Relaxed surfaces of PbTaSbO6 (P312)

Miller indices refer to the conventional cell with roughly a = 5.3 Å, c = 5.4 Å. A slab's termination, or an adsorbate's site, needn't be the most stable one. Unless it was free, the lattice is the bulk crystal's, which may come from another functional.

A (0001) slab (36 O, 6 Pb, 6 Sb and 6 Ta atoms), relaxed in r2SCAN:
54
Lattice="5.3511 0 0 0 9.2684 0 0 0 30.8762" pbc="T T F"
Pb 0.053 9.199 7.867
O 1.569 2.678 8.897
O 4.335 1.599 9.037
O 4.794 4.684 8.981
O 1.612 6.606 9.027
O 1.97 9.245 9.087
O 4.388 7.645 9.163
Ta 0.012 3.135 9.947
Sb 2.63 1.556 10.128
Sb 0.032 6.177 10.116
Ta 2.639 7.682 10.278
O 3.695 2.903 11.076
O 0.697 4.613 11.146
O 1.029 1.893 11.245
O 3.708 6.326 11.187
O 3.208 0.029 11.263
O 1.027 7.431 11.354
Pb 2.615 4.502 12.736
Pb 0.048 0.153 12.804
O 2.036 0.007 14.335
O 1.605 2.816 14.345
O 4.753 4.634 14.347
O 1.682 6.398 14.33
O 4.366 7.516 14.337
O 4.284 1.796 14.351
Sb 0.029 6.179 15.412
Ta 2.705 7.726 15.393
Sb 2.646 1.545 15.465
Ta 5.321 3.092 15.483
O 3.274 0 16.529
O 0.993 1.764 16.546
O 3.66 2.882 16.539
O 0.64 4.642 16.541
O 3.743 6.43 16.525
O 1.071 7.451 16.531
Pb 2.627 4.787 18.072
Pb 0.061 9.136 18.14
O 1.649 2.797 19.522
O 4.819 4.664 19.613
O 1.647 6.527 19.631
O 4.318 1.692 19.689
O 1.979 9.247 19.73
O 4.331 7.537 19.801
Ta 0.037 3.048 20.599
Sb 0.046 6.19 20.748
Sb 2.644 1.543 20.761
Ta 2.664 7.769 20.929
O 3.639 3.011 21.713
O 1.064 1.972 21.849
O 0.706 4.611 21.789
O 3.691 6.233 21.839
O 3.233 0.05 21.895
O 1.106 7.313 21.979
Pb 2.623 4.564 23.009

A (0001) slab (18 O, 3 Pb, 3 Sb and 3 Ta atoms), relaxed in r2SCAN with the first 9 atoms held:
27
Lattice="5.3511 0 0 -2.6756 4.6342 0 0 0 29.3103" pbc="T T F"
Pb 0 0 12.775
O 2.056 0.003 14.341
O 4.321 1.779 14.341
O 1.65 2.852 14.341
Sb 2.676 1.545 15.438
Ta 0 3.089 15.438
O 3.295 0.003 16.535
O 1.031 1.779 16.535
O 3.701 2.852 16.535
Pb 0 0 7.543
O -0.947 1.717 8.686
O 1.662 2.956 8.686
O -0.716 4.596 8.686
Sb 2.676 1.545 9.788
Ta 0 3.089 9.966
O 3.293 0.003 10.907
O 1.032 1.781 10.907
O 3.702 2.85 10.907
Pb 0 0 18.403
O -1.008 1.759 19.525
O 1.656 2.882 19.525
O -0.648 4.627 19.525
Sb 2.676 1.545 20.624
Ta 0 3.089 20.87
O 3.319 0.028 21.685
O 1.04 1.746 21.685
O 3.668 2.86 21.685
